Relaxed surfaces of Cd2TiO4 (Fd-3m)

Miller indices refer to the conventional cell with roughly a = 9.1 Å. A slab's termination, or an adsorbate's site, needn't be the most stable one. Unless it was free, the lattice is the bulk crystal's, which may come from another functional.

A (100) slab (12 Cd, 24 O and 6 Ti atoms), relaxed in r2SCAN:
42
Lattice="6.3576 0 0 0 6.3576 0 0 0 28.3076" pbc="T T F"
O 1.616 1.267 7.371
O 1.107 5.092 7.368
Cd 1.362 3.18 7.719
Ti 1.362 0 8.539
O 6.088 0.082 9.568
Cd 4.492 1.647 9.647
Cd 4.589 4.71 9.647
O 2.993 6.276 9.568
O 2.837 3.177 9.698
O 6.244 3.18 9.697
Ti 1.362 3.179 10.819
O 1.371 1.66 11.842
O 1.352 4.698 11.842
Cd 6.111 0.015 11.878
Cd 2.971 6.342 11.878
O 4.531 1.695 11.976
O 4.55 4.663 11.976
Ti 4.541 3.179 13.055
O 3.03 3.182 14.113
O 6.052 3.175 14.112
O 3.03 0.003 14.195
Cd 1.362 1.589 14.154
Cd 1.362 4.768 14.154
O 6.052 6.354 14.195
Ti 4.541 0 15.252
O 4.55 1.485 16.332
O 4.531 4.873 16.332
Cd 2.971 3.164 16.43
Cd 6.111 3.194 16.429
O 1.352 1.519 16.466
O 1.371 4.838 16.465
Ti 1.362 0 17.489
O 6.244 0.001 18.61
O 2.837 6.356 18.61
Cd 4.589 1.532 18.661
O 2.993 3.097 18.739
O 6.088 3.26 18.74
Cd 4.492 4.826 18.661
Ti 1.362 3.179 19.769
Cd 1.362 0.001 20.589
O 1.107 1.913 20.939
O 1.616 4.446 20.937

A (100) slab (12 Cd, 24 O and 6 Ti atoms), relaxed in r2SCAN:
42
Lattice="6.3576 0 0 0 6.3576 0 0 0 28.1865" pbc="T T F"
O 4.687 1.915 7.288
O 4.687 4.443 7.288
Cd 4.694 0 7.666
Ti 4.691 3.179 8.479
O 3.056 3.179 9.508
O 6.331 3.179 9.503
O 3.216 0 9.641
O 6.17 0 9.64
Cd 1.514 1.53 9.591
Cd 1.514 4.827 9.591
Ti 4.693 0 10.76
O 4.693 1.519 11.781
Cd 3.084 3.179 11.818
Cd 6.3 3.179 11.816
O 4.693 4.838 11.781
O 1.513 1.484 11.919
O 1.513 4.873 11.919
Ti 1.513 0 12.997
O 0.001 0 14.054
O 3.026 0 14.053
Cd 4.693 1.589 14.093
O 0.001 3.179 14.133
O 3.026 3.179 14.133
Cd 4.693 4.768 14.093
Ti 1.513 3.179 15.189
O 1.513 1.695 16.268
O 1.513 4.663 16.268
Cd 3.084 0 16.368
Cd 6.3 0 16.371
O 4.693 1.66 16.405
O 4.693 4.698 16.405
Ti 4.693 3.179 17.427
O 3.216 3.179 18.546
O 6.17 3.179 18.547
Cd 1.514 1.648 18.595
Cd 1.514 4.709 18.595
O 3.056 0 18.679
O 6.331 0 18.683
Ti 4.691 0 19.708
Cd 4.694 3.179 20.521
O 4.687 1.264 20.899
O 4.687 5.094 20.899

A (110) slab (16 Cd, 32 O and 8 Ti atoms), relaxed in r2SCAN:
56
Lattice="6.3576 0 0 0 8.991 0 0 0 27.5864" pbc="T T F"
Cd 5.201 7.188 7.567
O 5.05 5.131 7.757
O 0.804 7.972 7.837
O 3.88 8.879 7.905
Ti 2.235 8.179 8.801
O 6.234 2.015 8.937
Cd 3.312 4.42 8.931
Ti 4.703 1.096 9.113
Cd 6.356 4.225 9.081
O 3.363 2.28 9.158
O 2.949 6.569 9.15
Cd 1.583 2.15 10.508
O 1.796 8.916 10.456
O 1.576 4.451 10.568
Cd 4.622 6.57 10.64
O 4.812 8.872 10.551
O 4.786 4.345 10.794
Ti 1.554 5.514 12.108
O 0.046 6.59 12.06
Cd 0.096 8.867 12.078
O 3.245 2.234 12.205
O 6.266 2.183 12.161
Ti 4.765 3.258 12.25
Cd 3.255 8.938 12.249
O 3.039 6.572 12.25
O 1.508 4.473 13.612
Cd 1.549 2.168 13.745
O 4.773 4.349 13.74
Cd 4.812 6.664 13.782
O 1.588 8.844 13.787
O 4.852 8.969 13.916
O 3.321 2.076 15.277
Cd 3.105 4.442 15.278
O 3.115 6.73 15.323
Ti 1.595 7.753 15.278
Ti 4.807 1.019 15.42
Cd 6.265 4.372 15.449
O 0.095 6.679 15.366
O 6.315 2.095 15.467
O 1.574 8.841 16.733
Cd 1.738 2.074 16.887
O 1.549 4.377 16.976
Cd 4.778 6.646 17.019
O 4.785 8.947 16.96
O 4.565 4.42 17.071
O 3.412 2.074 18.377
Ti 1.658 5.591 18.414
O 2.998 6.776 18.369
Cd 0.005 8.721 18.446
O 0.127 6.51 18.591
Cd 3.049 8.916 18.596
Ti 4.126 3.684 18.726
O 2.481 4.384 19.623
O 5.557 3.476 19.69
O 1.311 0.635 19.77
Cd 1.16 2.692 19.96

A (210) slab (24 Cd, 48 O and 12 Ti atoms), relaxed in r2SCAN with the first 34 atoms held:
84
Lattice="8.991 0 0 -4.4955 10.0522 0 0 0 26.871" pbc="T T F"
O -0.061 6.004 11.317
O 6.804 0.924 11.425
Cd 4.495 1.005 11.398
O 2.187 1.086 11.371
Cd 2.248 6.031 11.398
O 4.556 6.058 11.479
Ti 3.372 9.55 11.901
O 0.061 2.989 12.322
Cd 6.743 3.016 12.403
O -2.308 7.961 12.43
Cd 0 8.042 12.403
O 2.308 8.123 12.376
O 4.435 3.043 12.484
Ti 5.619 6.534 12.906
O 4.435 10.025 13.327
Cd 2.248 0 13.408
O 2.308 4.945 13.435
Cd 0 5.026 13.408
O 6.683 5.107 13.381
O 4.556 0.027 13.49
Ti 3.372 3.518 13.911
O 4.556 7.009 14.332
O 6.683 1.929 14.441
Cd 0 2.01 14.414
O 2.308 2.092 14.387
Cd 2.248 7.037 14.414
O -0.061 7.064 14.495
Ti 5.619 0.503 14.916
O 4.435 3.994 15.338
Cd 6.743 4.021 15.419
O -2.187 8.966 15.446
Cd 4.495 9.047 15.419
O 2.187 9.128 15.392
O 0.061 4.048 15.5
O 1.767 2.884 7.199
O 7.378 1.384 7.319
Cd -0.533 3.131 7.606
O 0.531 8.983 7.626
Cd 5.412 0.996 7.907
Cd 2.155 4.945 8.194
O 1.766 0.027 8.253
O -0.032 4.973 8.441
O 4.227 5.299 8.381
Ti 2.207 1.743 8.481
Cd 8.515 0.197 8.605
Ti 0.297 7.971 9.006
O 3.966 1.96 9.104
O -1.517 7.128 9.223
O 1.869 7.076 9.325
Cd 4.238 7.089 9.374
O 0.537 2.106 9.481
Ti -1.067 5.459 9.88
Cd 4.59 4.026 10.171
O 6.77 4.164 10.337
Cd -2.359 8.999 10.26
O 4.341 9.015 10.335
O 2.307 3.965 10.444
O -0.052 9.105 10.411
Ti 1.271 2.618 11.07
Ti -1.028 7.635 15.913
O 4.539 0.943 16.299
Cd 4.456 5.932 16.309
O -0.066 1.016 16.499
Cd 2.255 0.981 16.498
O 2.242 6.056 16.49
O -2.254 6.456 16.705
Ti 1.232 4.519 16.897
O 2.309 3.096 17.306
O -0.092 8.09 17.37
O 4.393 7.845 17.454
Cd 2.157 8.118 17.479
Cd 4.521 2.851 17.576
O 6.717 3.132 17.564
Ti 7.773 1.491 17.918
Ti -2.896 7.83 18.169
O 6.671 0.11 18.325
O 0.378 4.891 18.357
O -2.357 9.539 18.433
Cd -0.061 9.991 18.568
Cd -1.67 4.989 18.683
O -0.214 1.864 19.296
Cd 1.832 1.849 19.374
O 3.886 1.822 19.399
O -2.7 6.68 19.465
